Relaxed crystal structures

Bi2SbTe3 (P-3m1), relaxed in r2SCAN:
{"group": "P-3m1", "cell": {"a": 4.4, "c": 25.424}, "sites": [["Bi", "2c", 0, 0, 0.1323], ["Bi", "2d", "1/3", "2/3", 0.294], ["Sb", "2d", "1/3", "2/3", 0.5294], ["Te", "2c", 0, 0, 0.3618], ["Te", "2d", "1/3", "2/3", 0.065], ["Te", "2d", "1/3", "2/3", 0.7866]]}

Ag2CuSbTe4 (I-42m), relaxed in r2SCAN:
{"group": "I-42m", "cell": {"a": 6.237, "c": 12.879}, "sites": [["Ag", "4d", 0, 0.5, 0.25], ["Cu", "2a", 0, 0, 0], ["Sb", "2b", 0, 0, 0.5], ["Te", "8i", 0.2312, 0.2312, 0.1222]]}

Sr2AuSb (Fm-3m), relaxed in r2SCAN:
{"group": "Fm-3m", "cell": {"a": 7.888}, "sites": [["Sr", "8c", 0.25, 0.25, 0.25], ["Au", "4a", 0, 0, 0], ["Sb", "4b", 0.5, 0.5, 0.5]]}

CdGaSbTe (R3m), relaxed in r2SCAN:
{"group": "R3m", "cell": {"a": 4.445, "c": 22.34}, "sites": [["Cd", "3a", 0, 0, 0], ["Ga", "3a", 0, 0, 0.4947], ["Sb", "3a", 0, 0, 0.125], ["Te", "3a", 0, 0, 0.6144]]}

Sn2Sb2Te5 (P-3m1), relaxed in r2SCAN:
{"group": "P-3m1", "cell": {"a": 4.388, "c": 18.015}, "sites": [["Sn", "2d", "1/3", "2/3", 0.1057], ["Sb", "2c", 0, 0, 0.3191], ["Te", "1a", 0, 0, 0], ["Te", "2d", "1/3", "2/3", 0.4097], ["Te", "2d", "1/3", "2/3", 0.7908]]}
